Relaxed structures from a DFT study of these cases:
- the reaction O-H* + MoCl5 → O-MoCl4* + HCl at a full inhibitor layer of (dimethylamino)trimethylsilane (bound by SiMe3(NMe2) + H* → SiC3H9* + C2H7N; 2.8 per nm²), less one molecule per cell, on amorphous SiO2 with 4.1 OH per nm²
- MoCl5 adsorbed on a full inhibitor layer of (dimethylamino)trimethylsilane (bound by SiMe3(NMe2) + H* → SiC3H9* + C2H7N; 2.8 per nm²), less one molecule per cell, on amorphous SiO2 with 4.1 OH per nm²
- the reaction O-[C3H9Si]* + MoCl5 → O-MoCl4* + [C3H9Si]Cl at a full inhibitor layer of (dimethylamino)trimethylsilane (bound by SiMe3(NMe2) + H* → SiC3H9* + C2H7N; 2.8 per nm²), less one molecule per cell, on amorphous SiO2 with 4.1 OH per nm²
- MoCl5 adsorbed on a full inhibitor layer of (dimethylamino)trimethylsilane (bound by SiMe3(NMe2) + H* → SiC3H9* + C2H7N; 2.8 per nm²) on amorphous SiO2 with 4.1 OH per nm²
- the reaction O-H* + MoCl5 → O-MoCl4* + HCl at a full inhibitor layer of (dimethylamino)trimethylsilane (bound by SiMe3(NMe2) + H* → SiC3H9* + C2H7N; 2.8 per nm²) on amorphous SiO2 with 4.1 OH per nm²
- the reaction O-[C3H9Si]* + MoCl5 → O-MoCl4* + [C3H9Si]Cl at a full inhibitor layer of (dimethylamino)trimethylsilane (bound by SiMe3(NMe2) + H* → SiC3H9* + C2H7N; 2.8 per nm²) on amorphous SiO2 with 4.1 OH per nm²

They can include metastable forms and reference structures, such as a clean host or a free molecule. Learned potentials proposed many of the starting structures, and made any amorphous part.

A slab (C12Cl5H44MoO60Si33, net moment 1 μB), relaxed in r2SCAN+rVV10 with the first 34 atoms held:
155
Lattice="12.0481 0 0 -0.1842 12.0409 0 0 0 30" pbc="T T F"
H 6.495 8.504 6
H 1.397 2.37 6.221
H 5.891 4.253 6.189
H 11.44 11.547 6.235
O 0.269 11.591 6.618
O 0.771 2.226 6.933
O 8.161 3.645 7.092
H 10.633 4.226 7.212
Si 6.606 3.958 7.436
Si 6.571 8.685 7.449
Si 0.771 0.764 7.654
O 7.192 10.182 7.744
H 2.94 4.14 7.884
Si 9.444 3.98 8.027
O 5.941 2.668 8.148
O 7.549 7.546 8.092
O 5.076 8.57 8.086
O 2.237 0.405 8.21
O 6.488 5.182 8.481
O 9.145 0.083 8.704
O 11.695 0.874 8.784
O 9.067 5.368 8.81
O 3.884 10.753 8.875
O 9.703 2.679 8.951
Si 7.654 6.183 8.968
Si 7.948 10.878 9.001
Si 3.326 0.06 9.346
Si 10.2 1.178 9.301
Si 4.285 9.267 9.312
O 8.806 9.659 9.647
O 2.968 8.441 9.835
O 6.863 11.426 10.101
O 5.329 9.28 10.562
O 2.308 11.819 10.685
Si 3.009 4.321 9.329
O 3.001 5.913 9.488
Si 5.341 2.517 9.639
O 4.459 1.167 9.654
O 4.369 3.749 9.989
O 1.782 3.651 10.142
O 7.404 6.409 10.583
Si 2.827 7.039 10.603
O 6.567 2.607 10.681
O 10.364 1.121 10.903
Si 9.195 9.492 11.223
O 1.383 6.81 11.331
O 10.657 10.092 11.48
O 9.058 3.21 11.64
O 11.744 3.335 11.562
O 4.108 7.051 11.613
Si 1.31 3.372 11.666
Si 7.118 11.501 11.696
O 9.037 7.981 11.778
Si 10.462 2.415 11.894
Si 7.635 2.468 11.872
Si 4.975 8.409 11.922
Si 7.706 7.082 12.041
Si 1.99 0.35 12.108
O 7.944 0.889 12.057
O 8.163 10.362 12.093
O 1.989 1.981 12.168
O 0.279 11.961 12.329
O 6.406 7.947 12.515
O 1.735 4.622 12.655
O 5.842 11.278 12.655
Si 1.196 6.159 12.821
Si 11.357 10.762 12.776
O 3.997 9.293 12.854
O 2.733 11.678 13.231
O 7.055 2.953 13.285
O 8.007 6.121 13.335
O 0.266 9.549 13.28
O 10.682 1.916 13.399
H 4.349 2.755 13.451
O 11.812 6.064 13.61
O 1.918 7.315 13.732
O 10.266 11.395 13.818
Si 3.389 10.358 13.911
H 5.772 5.45 14.103
Si 1.144 8.657 14.295
Si 5.939 11.397 14.29
H 2.999 3.292 14.44
O 9.45 4.24 14.368
Si 10.159 0.844 14.485
C 3.959 2.768 14.47
O 6.13 0.902 14.65
H 4.121 5.742 14.596
Si 7.202 2.097 14.673
Si 8.731 5.637 14.699
H 3.776 1.74 14.778
O 8.645 1.356 14.865
O 2.313 9.6 14.854
O 7.196 10.621 14.896
O 4.561 10.816 14.9
C 5.106 5.449 14.968
H 9.823 3.792 15.147
Si 11.502 6.615 15.129
O 9.86 6.766 15.158
O 0.051 8.114 15.353
Si 5.031 3.717 15.658
H 5.438 6.211 15.672
O 11.001 0.929 15.826
O 6.608 3.11 15.77
H 9.726 9.456 16.006
H 1.74 2.004 16.135
O 7.888 5.478 16.129
H 2.975 5.97 16.336
H 6.753 7.909 16.298
H 1.493 11.286 16.319
O 0.028 5.774 16.365
Si 7.429 10.286 16.516
H 9.686 11.128 16.528
H 9.488 7.247 16.59
H 5.379 8.976 16.596
H 2.706 7.676 16.687
C 9.264 10.143 16.717
H 0.043 10.375 16.742
C 6.42 8.78 16.866
C 1.138 2.145 17.037
H 0.668 3.126 16.981
C 0.68 11.21 17.039
C 2.644 6.668 17.102
Si 11.968 0.762 17.154
H 3.176 3.795 17.208
C 4.229 3.536 17.319
Cl 9.985 3.731 17.286
H 7.579 0.57 17.368
H 5.768 11.919 17.411
H 4.277 2.487 17.625
C 6.827 11.701 17.566
Si 0.936 6.27 17.716
H 9.554 9.866 17.73
H 1.82 2.133 17.888
Mo 8.07 4.945 17.944
H 3.363 6.611 17.924
Cl 9.233 7.253 17.917
H 6.447 8.516 17.922
H 11.903 8.543 17.904
H 1.123 10.956 18.006
H 4.648 4.147 18.113
H 10.045 1.378 18.628
C 0.277 7.795 18.57
H 6.962 11.458 18.624
C 10.935 0.755 18.707
Cl 7.186 2.994 18.655
Cl 6.188 6.059 18.669
H 1.657 4.131 18.816
C 0.946 4.931 19.004
H 10.439 11.78 18.96
H -0.045 4.495 19.144
H 1.138 8.255 19.066
H 11.594 7.553 19.341
H 11.525 1.132 19.548
H 1.229 5.408 19.947
Cl 9.062 5.167 20.031

A slab (C12Cl4H43MoO60Si33, net moment 1 μB), relaxed in r2SCAN+rVV10 with the first 34 atoms held:
153
Lattice="12.0481 0 0 -0.1842 12.0409 0 0 0 30" pbc="T T F"
H 6.495 8.504 6
H 1.397 2.37 6.221
H 5.891 4.253 6.189
H 11.44 11.547 6.235
O 0.269 11.591 6.618
O 0.771 2.226 6.933
O 8.161 3.645 7.092
H 10.633 4.226 7.212
Si 6.606 3.958 7.436
Si 6.571 8.685 7.449
Si 0.771 0.764 7.654
O 7.192 10.182 7.744
H 2.94 4.14 7.884
Si 9.444 3.98 8.027
O 5.941 2.668 8.148
O 7.549 7.546 8.092
O 5.076 8.57 8.086
O 2.237 0.405 8.21
O 6.488 5.182 8.481
O 9.145 0.083 8.704
O 11.695 0.874 8.784
O 9.067 5.368 8.81
O 3.884 10.753 8.875
O 9.703 2.679 8.951
Si 7.654 6.183 8.968
Si 7.948 10.878 9.001
Si 3.326 0.06 9.346
Si 10.2 1.178 9.301
Si 4.285 9.267 9.312
O 8.806 9.659 9.647
O 2.968 8.441 9.835
O 6.863 11.426 10.101
O 5.329 9.28 10.562
O 2.308 11.819 10.685
Si 3.003 4.312 9.331
O 3.006 5.905 9.485
O 4.466 1.163 9.657
Si 5.348 2.516 9.651
O 4.366 3.742 9.99
O 1.777 3.635 10.148
O 7.348 6.438 10.545
Si 2.841 7.034 10.599
O 6.542 2.614 10.745
O 10.367 1.109 10.905
Si 9.21 9.48 11.211
O 1.409 6.795 11.339
O 10.69 10.038 11.452
O 11.746 3.307 11.61
O 4.127 7.049 11.604
O 9.056 3.169 11.682
Si 1.315 3.352 11.677
O 9.033 7.966 11.743
Si 7.123 11.482 11.706
Si 7.626 2.45 11.928
Si 10.467 2.374 11.933
Si 4.979 8.412 11.923
Si 7.685 7.095 11.985
Si 1.993 0.326 12.116
O 7.938 0.872 12.073
O 8.187 10.355 12.086
O 1.986 1.956 12.182
O 0.292 11.906 12.341
O 6.414 7.967 12.516
O 1.777 4.595 12.656
O 5.886 11.265 12.721
Si 1.244 6.136 12.826
Si 11.387 10.683 12.761
O 4.007 9.291 12.864
O 7.973 6.019 13.159
O 2.745 11.662 13.236
O 0.295 9.47 13.262
O 10.709 1.825 13.425
O 7.088 2.897 13.387
H 4.456 2.621 13.462
O 11.857 6.05 13.582
O 1.982 7.277 13.742
O 10.268 11.291 13.786
Si 3.394 10.345 13.927
H 5.548 5.265 14.132
O 9.586 4.251 14.169
Si 1.174 8.601 14.302
H 3.074 3.11 14.424
Si 5.972 11.342 14.362
Si 10.198 0.722 14.494
C 4.035 2.586 14.467
Si 8.811 5.627 14.469
H 3.842 1.55 14.734
O 6.201 0.843 14.788
Si 7.275 2.03 14.763
H 3.935 5.499 14.778
O 8.7 1.271 14.891
H 9.992 3.82 14.939
O 9.83 6.792 14.948
O 2.316 9.58 14.863
O 4.556 10.81 14.926
O 7.183 10.509 14.985
C 4.966 5.267 15.059
Si 11.436 6.602 15.079
O 0.09 8.048 15.361
Si 5.002 3.532 15.741
H 5.325 6.066 15.7
O 11.028 0.676 15.841
O 7.869 5.418 15.824
O 6.688 3.064 15.919
H 1.687 1.906 16.239
H 9.338 8.638 16.237
O 11.885 5.682 16.318
H 6.359 7.931 16.371
H 9.88 10.306 16.427
H 1.555 11.165 16.477
Si 7.421 10.132 16.603
H 2.53 7.424 16.747
H 2.854 5.689 16.752
C 9.168 9.562 16.789
H 5.185 9.126 16.933
H 0.514 2.992 16.994
Cl 9.782 3.388 17.011
C 6.219 8.79 17.032
H 0.171 10.193 16.982
C 1.036 2.043 17.107
Si 11.94 0.594 17.213
C 0.744 11.095 17.202
C 2.403 6.502 17.32
H 8.005 0.408 17.397
H 4.067 2.019 17.375
C 4.221 3.102 17.367
H 3.238 3.569 17.431
H 6.287 0.006 17.509
Mo 7.808 4.595 17.461
C 7.114 11.651 17.635
Si 0.623 6.157 17.743
H 11.286 8.247 17.78
H 9.38 9.37 17.844
H 1.674 2.098 17.989
H 6.369 8.441 18.056
H 2.983 6.611 18.241
H 1.2 10.957 18.187
H 4.785 3.378 18.251
Cl 5.933 5.682 18.251
C 11.913 7.698 18.479
C 10.848 0.558 18.718
Cl 9.034 6.038 18.68
H 7.241 11.416 18.695
H 10.127 1.374 18.758
H 0.667 8.372 18.789
H 10.113 11.657 18.763
Cl 7.365 2.896 18.937
H 1.295 4.046 18.905
H 11.6 4.32 19.041
C 0.527 4.809 19.022
H 11.314 7.468 19.361
H 11.47 0.613 19.616
H 0.679 5.281 19.997

A slab (C12Cl5H44MoO60Si33, net moment 1 μB), relaxed in r2SCAN+rVV10 with the first 34 atoms held:
155
Lattice="12.0481 0 0 -0.1842 12.0409 0 0 0 30" pbc="T T F"
H 6.495 8.504 6
H 1.397 2.37 6.221
H 5.891 4.253 6.189
H 11.44 11.547 6.235
O 0.269 11.591 6.618
O 0.771 2.226 6.933
O 8.161 3.645 7.092
H 10.633 4.226 7.212
Si 6.606 3.958 7.436
Si 6.571 8.685 7.449
Si 0.771 0.764 7.654
O 7.192 10.182 7.744
H 2.94 4.14 7.884
Si 9.444 3.98 8.027
O 5.941 2.668 8.148
O 7.549 7.546 8.092
O 5.076 8.57 8.086
O 2.237 0.405 8.21
O 6.488 5.182 8.481
O 9.145 0.083 8.704
O 11.695 0.874 8.784
O 9.067 5.368 8.81
O 3.884 10.753 8.875
O 9.703 2.679 8.951
Si 7.654 6.183 8.968
Si 7.948 10.878 9.001
Si 3.326 0.06 9.346
Si 10.2 1.178 9.301
Si 4.285 9.267 9.312
O 8.806 9.659 9.647
O 2.968 8.441 9.835
O 6.863 11.426 10.101
O 5.329 9.28 10.562
O 2.308 11.819 10.685
Si 3.015 4.316 9.327
O 3.029 5.906 9.502
O 4.474 1.161 9.664
Si 5.361 2.516 9.666
O 4.367 3.738 9.992
O 1.774 3.64 10.121
O 7.295 6.466 10.509
Si 2.837 7.041 10.605
O 6.524 2.641 10.806
O 10.332 1.089 10.904
Si 9.187 9.466 11.213
O 1.381 6.812 11.3
O 10.666 10.018 11.449
O 11.719 3.283 11.534
Si 1.28 3.349 11.633
O 4.096 7.074 11.639
O 9.061 3.168 11.734
O 9.011 7.953 11.73
Si 7.107 11.473 11.725
Si 10.462 2.35 11.925
Si 4.979 8.423 11.942
Si 7.627 2.45 11.981
Si 7.677 7.054 11.957
Si 1.94 0.343 12.078
O 7.92 0.868 12.065
O 8.183 10.353 12.103
O 1.971 1.971 12.163
O 0.234 11.926 12.218
O 6.413 7.934 12.52
O 1.674 4.598 12.627
Si 11.426 10.662 12.712
Si 1.133 6.134 12.761
O 5.913 11.254 12.799
O 4.012 9.326 12.885
O 8.038 5.858 12.965
O 0.375 9.459 13.145
O 2.606 11.65 13.231
O 10.767 1.829 13.416
O 11.69 6.085 13.414
O 7.205 2.84 13.501
H 3.876 4.35 13.516
H 4.601 2.739 13.596
O 1.889 7.198 13.749
Si 3.298 10.356 13.916
O 10.43 11.253 13.859
C 4.423 3.655 14.158
Si 1.118 8.557 14.26
H 5.376 4.125 14.401
Si 10.371 0.704 14.512
Si 8.541 5.635 14.489
Si 5.876 11.335 14.451
O 9.315 4.201 14.647
Si 7.464 1.9 14.805
H 1.164 3.049 14.767
O 6.271 0.834 14.854
O 8.821 1.04 14.865
H 1.999 1.494 14.926
Si 11.229 6.616 14.907
O 9.628 6.802 14.87
H 5.55 7.46 14.888
O 2.254 9.526 14.853
O 4.368 10.99 14.91
O -0.07 8.033 15.227
H 10.053 4.173 15.267
O 6.799 10.298 15.253
C 1.834 2.461 15.399
O 7.202 5.749 15.361
H 4.115 8.259 15.581
Si 3.405 3.39 15.666
O 11.251 0.848 15.842
C 5.139 7.944 15.771
H 2.361 5.536 15.986
O 11.657 5.601 16.093
H 1.677 11.452 16.147
O 7.276 2.818 16.175
H 1.32 2.286 16.342
H 7.158 5.549 16.305
H 10.794 9.723 16.26
C 3.12 4.981 16.545
Si 6.197 9.298 16.483
H 4.025 5.581 16.566
H 5.097 7.184 16.555
H 8.389 8.175 16.596
H 9.44 10.657 16.886
Cl 4.447 2.093 17.048
C 10.487 10.397 17.058
C 1.277 11.627 17.144
Si 11.491 11.949 17.164
C 7.662 8.543 17.319
H 4.908 11.237 17.443
H 1.984 7.213 17.454
H 2.022 0.411 17.589
H 2.771 4.841 17.566
Si 11.856 5.962 17.739
H 0.617 8.296 17.741
C 5.138 10.213 17.734
H 1.497 10.734 17.738
H 0.506 3.591 17.835
H 4.183 9.689 17.838
Cl 7.663 0.493 17.937
H 7.333 7.698 17.93
Mo 6.963 2.712 17.982
C 1.05 7.33 18.005
H 10.024 7.58 18.009
H 8.16 9.251 17.981
H 10.538 9.852 18.004
H 9.387 5.941 18.117
Cl 6.232 4.948 18.175
C 10.231 6.578 18.385
C 0.329 4.376 18.57
H 5.617 10.247 18.714
C 11.285 0.764 18.76
Cl 8.959 3.331 18.819
H 10.214 0.888 18.917
H 11.764 1.739 18.851
H 1.303 7.361 19.07
H 11.6 4.023 19.249
H 1.241 4.501 19.156
H 10.259 6.635 19.477
H 11.672 0.136 19.569
Cl 5.844 2.232 19.911

A slab (C9Cl4H35MoO60Si32, net moment 1 μB), relaxed in r2SCAN+rVV10 with the first 34 atoms held:
141
Lattice="12.0481 0 0 -0.1842 12.0409 0 0 0 30" pbc="T T F"
H 6.495 8.504 6
H 1.397 2.37 6.221
H 5.891 4.253 6.189
H 11.44 11.547 6.235
O 0.269 11.591 6.618
O 0.771 2.226 6.933
O 8.161 3.645 7.092
H 10.633 4.226 7.212
Si 6.606 3.958 7.436
Si 6.571 8.685 7.449
Si 0.771 0.764 7.654
O 7.192 10.182 7.744
H 2.94 4.14 7.884
Si 9.444 3.98 8.027
O 5.941 2.668 8.148
O 7.549 7.546 8.092
O 5.076 8.57 8.086
O 2.237 0.405 8.21
O 6.488 5.182 8.481
O 9.145 0.083 8.704
O 11.695 0.874 8.784
O 9.067 5.368 8.81
O 3.884 10.753 8.875
O 9.703 2.679 8.951
Si 7.654 6.183 8.968
Si 7.948 10.878 9.001
Si 3.326 0.06 9.346
Si 10.2 1.178 9.301
Si 4.285 9.267 9.312
O 8.806 9.659 9.647
O 2.968 8.441 9.835
O 6.863 11.426 10.101
O 5.329 9.28 10.562
O 2.308 11.819 10.685
Si 3.018 4.308 9.325
O 3.067 5.902 9.459
O 4.476 1.156 9.662
Si 5.358 2.512 9.659
O 4.369 3.731 9.994
O 1.785 3.638 10.137
O 7.293 6.467 10.508
Si 2.866 7.024 10.571
O 6.532 2.636 10.783
O 10.325 1.093 10.906
O 1.407 6.778 11.238
Si 9.18 9.465 11.218
O 11.723 3.275 11.535
O 10.652 10.029 11.478
Si 1.288 3.335 11.65
O 4.119 7.056 11.611
O 9.008 7.951 11.735
Si 7.097 11.472 11.728
O 9.044 3.166 11.765
Si 10.457 2.355 11.925
Si 4.983 8.409 11.935
Si 7.605 2.447 11.975
Si 7.673 7.049 11.957
Si 1.956 0.323 12.094
O 7.911 0.867 12.07
O 8.168 10.348 12.105
O 1.967 1.952 12.186
O 0.25 11.901 12.253
O 6.417 7.934 12.523
O 1.683 4.585 12.637
Si 1.148 6.124 12.701
Si 11.414 10.658 12.748
O 5.909 11.271 12.818
O 4.02 9.29 12.897
O 8.012 5.844 12.961
O 11.664 6.143 13.246
O 0.322 9.438 13.212
O 2.637 11.607 13.225
O 10.757 1.839 13.418
O 7.092 2.819 13.482
O 1.893 7.188 13.693
Si 3.304 10.314 13.934
O 10.427 11.273 13.894
Si 1.116 8.511 14.271
Si 10.349 0.729 14.521
Si 8.531 5.597 14.474
Si 5.878 11.311 14.47
O 9.259 4.141 14.63
O 8.78 1.041 14.826
Si 7.415 1.873 14.76
Si 11.251 6.535 14.788
O 9.655 6.73 14.835
O 6.232 0.81 14.934
H 5.539 7.516 14.929
O 2.248 9.49 14.867
O 4.389 10.913 14.939
H 10.108 4.124 15.091
O -0.033 7.907 15.244
O 6.872 10.302 15.223
O 7.214 5.74 15.377
H 1.951 0.163 15.454
O 11.717 5.365 15.798
H 4.255 8.371 15.813
O 11.171 0.938 15.878
C 5.263 7.962 15.882
H 11.141 9.973 16.038
O 7.279 2.819 16.143
H 2.669 5.871 16.248
H 7.2 5.607 16.33
H 8.737 8.277 16.363
C 1.816 0.302 16.527
Si 6.451 9.26 16.488
H 5.22 7.147 16.611
H 2.204 1.291 16.777
H 2.072 7.387 16.932
Si 0.031 0.116 17.018
C 11.325 10.391 17.024
H 2.258 11.606 17.036
C 2.116 6.307 17.084
C 8.038 8.558 17.149
H 1.255 3.229 17.263
Si 0.435 5.534 17.291
H 0.008 9.756 17.532
H 4.691 10.691 17.518
H 10.39 10.323 17.584
H 7.837 7.674 17.762
H 8.524 9.293 17.795
Mo 7.176 2.759 17.918
H 11.679 3.312 17.945
C 0.601 3.808 17.918
H 11.239 7.574 17.944
C 5.585 10.17 17.866
H 2.708 6.13 17.987
Cl 8.265 0.743 18.14
Cl 6.074 4.802 18.21
C 11.387 6.58 18.372
H 6.229 10.888 18.374
H 10.403 6.124 18.502
H 5.267 9.428 18.608
C 11.806 0.76 18.75
H 10.893 1.348 18.842
Cl 5.349 1.791 18.828
H 1.022 3.781 18.925
Cl 8.931 3.708 19.006
H 0.589 1.365 19.107
H 11.827 6.708 19.364
H 11.518 11.943 19.421

A slab (C9Cl5H36MoO60Si32, net moment 1 μB), relaxed in r2SCAN+rVV10 with the first 34 atoms held:
143
Lattice="12.0481 0 0 -0.1842 12.0409 0 0 0 30" pbc="T T F"
H 6.495 8.504 6
H 1.397 2.37 6.221
H 5.891 4.253 6.189
H 11.44 11.547 6.235
O 0.269 11.591 6.618
O 0.771 2.226 6.933
O 8.161 3.645 7.092
H 10.633 4.226 7.212
Si 6.606 3.958 7.436
Si 6.571 8.685 7.449
Si 0.771 0.764 7.654
O 7.192 10.182 7.744
H 2.94 4.14 7.884
Si 9.444 3.98 8.027
O 5.941 2.668 8.148
O 7.549 7.546 8.092
O 5.076 8.57 8.086
O 2.237 0.405 8.21
O 6.488 5.182 8.481
O 9.145 0.083 8.704
O 11.695 0.874 8.784
O 9.067 5.368 8.81
O 3.884 10.753 8.875
O 9.703 2.679 8.951
Si 7.654 6.183 8.968
Si 7.948 10.878 9.001
Si 3.326 0.06 9.346
Si 10.2 1.178 9.301
Si 4.285 9.267 9.312
O 8.806 9.659 9.647
O 2.968 8.441 9.835
O 6.863 11.426 10.101
O 5.329 9.28 10.562
O 2.308 11.819 10.685
Si 3.012 4.304 9.33
O 3.029 5.899 9.466
O 4.471 1.162 9.661
Si 5.358 2.515 9.658
O 4.375 3.742 9.989
O 1.796 3.615 10.152
O 7.292 6.452 10.517
Si 2.854 7.024 10.58
O 6.54 2.633 10.769
O 10.342 1.095 10.906
Si 9.223 9.475 11.205
O 1.409 6.79 11.28
O 10.707 10.011 11.469
O 11.739 3.276 11.563
O 4.136 7.043 11.592
O 9.048 3.18 11.735
Si 1.307 3.332 11.673
O 9.015 7.958 11.7
Si 7.123 11.466 11.719
Si 10.456 2.367 11.916
Si 7.673 7.081 11.943
Si 4.972 8.411 11.922
Si 7.61 2.456 11.967
Si 2.003 0.304 12.131
O 7.903 0.871 12.076
O 8.218 10.365 12.087
O 1.974 1.938 12.206
O 0.32 11.834 12.372
O 6.414 7.971 12.526
O 1.712 4.593 12.645
Si 1.181 6.138 12.756
Si 11.39 10.632 12.799
O 5.933 11.188 12.786
O 3.99 9.263 12.88
O 7.983 5.96 13.055
O 2.765 11.647 13.25
O 10.689 1.861 13.42
O 11.728 6.137 13.373
O 0.196 9.382 13.371
O 7.114 2.866 13.454
O 1.946 7.23 13.705
O 10.292 11.287 13.812
Si 3.36 10.306 13.952
H 4.472 3.291 14.421
Si 1.139 8.508 14.355
Si 5.949 11.3 14.43
Si 10.24 0.724 14.483
Si 8.334 6.191 14.631
H 5.128 4.915 14.662
O 9.696 7.072 14.717
O 6.133 0.828 14.794
Si 7.301 1.934 14.787
H 6.652 7.63 14.823
O 8.709 1.137 14.865
H 0.552 3.259 14.918
Si 11.228 6.592 14.879
O 2.261 9.543 14.87
O 4.529 10.742 14.958
C 4.608 4.089 15.156
O 7.124 10.49 15.163
H 1.857 2.116 15.274
O 7.093 6.953 15.347
H 3.613 4.436 15.439
O 8.697 4.835 15.424
O 0.124 7.82 15.417
C 1.095 2.76 15.722
H 8.018 4.195 15.727
O 11.13 0.758 15.806
O 11.388 5.408 15.962
O 7.038 2.897 16.065
H 10.595 4.862 16.058
H 1.599 3.537 16.302
H 9.938 10.173 16.427
H 9.242 8.552 16.477
Si 5.541 3.469 16.642
Cl 3.188 6.891 16.736
H 4.436 1.247 16.812
Si 12 1.767 16.8
Si 7.495 10.285 16.796
C 9.19 9.546 16.919
H 9.956 3.156 17.108
H 6.173 8.206 17.169
H 1.656 0.094 17.409
H 8.486 0.541 17.358
H 6.441 5.66 17.383
H 5.187 9.656 17.424
C 4.594 2.103 17.472
H 6.734 0.421 17.561
C 6.179 9.219 17.572
H 3.611 2.494 17.75
C 10.771 2.804 17.748
C 7.492 11.926 17.68
C 5.994 4.789 17.865
C 0.912 0.678 17.955
H 9.468 9.466 17.974
H 11.248 3.674 18.206
H 5.077 1.755 18.387
H 5.107 5.121 18.41
Cl 2.095 9.41 18.355
H 10.311 2.213 18.544
H 0.07 12.018 18.475
H 6.703 4.394 18.598
Mo 2.011 7.127 18.618
H 6.351 9.149 18.65
H 1.438 1.268 18.71
Cl 11.851 7.15 18.818
H 7.623 11.736 18.75
Cl 2.062 4.815 18.893
Cl 3.265 7.321 20.459

A slab (C9Cl5H36MoO60Si32, net moment 1 μB), relaxed in r2SCAN+rVV10 with the first 34 atoms held:
143
Lattice="12.0481 0 0 -0.1842 12.0409 0 0 0 30" pbc="T T F"
H 6.495 8.504 6
H 1.397 2.37 6.221
H 5.891 4.253 6.189
H 11.44 11.547 6.235
O 0.269 11.591 6.618
O 0.771 2.226 6.933
O 8.161 3.645 7.092
H 10.633 4.226 7.212
Si 6.606 3.958 7.436
Si 6.571 8.685 7.449
Si 0.771 0.764 7.654
O 7.192 10.182 7.744
H 2.94 4.14 7.884
Si 9.444 3.98 8.027
O 5.941 2.668 8.148
O 7.549 7.546 8.092
O 5.076 8.57 8.086
O 2.237 0.405 8.21
O 6.488 5.182 8.481
O 9.145 0.083 8.704
O 11.695 0.874 8.784
O 9.067 5.368 8.81
O 3.884 10.753 8.875
O 9.703 2.679 8.951
Si 7.654 6.183 8.968
Si 7.948 10.878 9.001
Si 3.326 0.06 9.346
Si 10.2 1.178 9.301
Si 4.285 9.267 9.312
O 8.806 9.659 9.647
O 2.968 8.441 9.835
O 6.863 11.426 10.101
O 5.329 9.28 10.562
O 2.308 11.819 10.685
Si 3.012 4.302 9.328
O 3.037 5.898 9.451
O 4.471 1.161 9.661
Si 5.356 2.515 9.657
O 4.372 3.74 9.99
O 1.794 3.618 10.151
O 7.306 6.457 10.52
Si 2.863 7.019 10.569
O 6.541 2.636 10.76
O 10.337 1.102 10.908
Si 9.224 9.482 11.204
O 1.416 6.777 11.262
O 10.705 10.035 11.461
O 11.737 3.276 11.563
O 4.145 7.033 11.579
Si 1.306 3.328 11.672
O 9.028 7.968 11.707
Si 7.118 11.466 11.719
O 9.034 3.18 11.756
Si 10.448 2.374 11.921
Si 4.98 8.4 11.917
Si 7.593 2.457 11.973
Si 7.693 7.08 11.95
Si 2.012 0.302 12.135
O 7.889 0.873 12.077
O 8.216 10.367 12.087
O 1.979 1.936 12.205
O 0.333 11.833 12.393
O 6.421 7.96 12.528
O 1.718 4.586 12.645
Si 1.184 6.131 12.737
Si 11.377 10.646 12.8
O 5.927 11.177 12.783
O 3.985 9.243 12.872
O 8.024 5.962 13.053
O 2.786 11.643 13.248
O 11.728 6.133 13.341
O 10.692 1.869 13.425
O 7.05 2.862 13.446
O 0.16 9.381 13.378
O 1.942 7.232 13.686
O 10.275 11.307 13.803
Si 3.366 10.291 13.944
Si 1.123 8.503 14.334
Si 5.949 11.288 14.428
Si 10.198 0.743 14.475
H 4.268 3.352 14.588
Si 8.365 6.103 14.646
O 6.086 0.815 14.793
O 8.66 1.146 14.825
Si 7.245 1.934 14.78
H 5.089 4.909 14.769
O 9.747 6.949 14.801
H 6.704 7.57 14.822
Si 11.291 6.516 14.885
O 2.243 9.544 14.854
O 4.544 10.688 14.959
H 0.777 3.114 15.104
O 7.159 10.516 15.144
H 1.888 1.735 15.222
C 4.532 4.135 15.304
O 8.676 4.713 15.365
O 7.131 6.892 15.356
O 0.14 7.796 15.413
H 7.989 4.135 15.743
H 3.597 4.578 15.658
O 11.035 0.766 15.828
C 1.278 2.437 15.799
O 11.556 5.267 15.867
O 6.971 2.861 16.079
H 9.485 8.769 16.172
H 1.958 3.035 16.409
H 10.117 10.405 16.409
H 0.179 5.34 16.557
Si 5.522 3.453 16.724
Cl 3.655 7.323 16.666
Si 7.656 10.337 16.741
Si 0.038 1.535 16.85
C 9.387 9.677 16.766
H 4.344 1.268 16.92
H 6.561 8.158 17.233
H 1.233 11.556 17.18
H 8.495 0.65 17.305
H 10.546 3.4 17.326
H 6.506 5.611 17.448
H 5.443 9.526 17.397
H 6.775 0.368 17.604
C 4.603 2.089 17.593
C 6.465 9.185 17.584
C 7.583 11.959 17.655
C 0.861 0.188 17.838
H 9.64 9.432 17.802
C 11.083 2.665 17.931
C 6.039 4.755 17.94
H 3.672 2.497 17.998
Cl 1.757 5.311 18.291
H 5.172 1.686 18.433
H -0.062 11.632 18.38
H 10.351 2.09 18.504
H 5.172 5.118 18.498
Mo 2.431 7.559 18.497
H 1.566 0.596 18.566
H 11.71 3.207 18.643
Cl 0.295 8.164 18.624
H 6.748 4.344 18.664
H 6.625 9.197 18.665
Cl 3.102 9.734 18.739
H 7.793 11.757 18.711
Cl 3.479 7.007 20.39
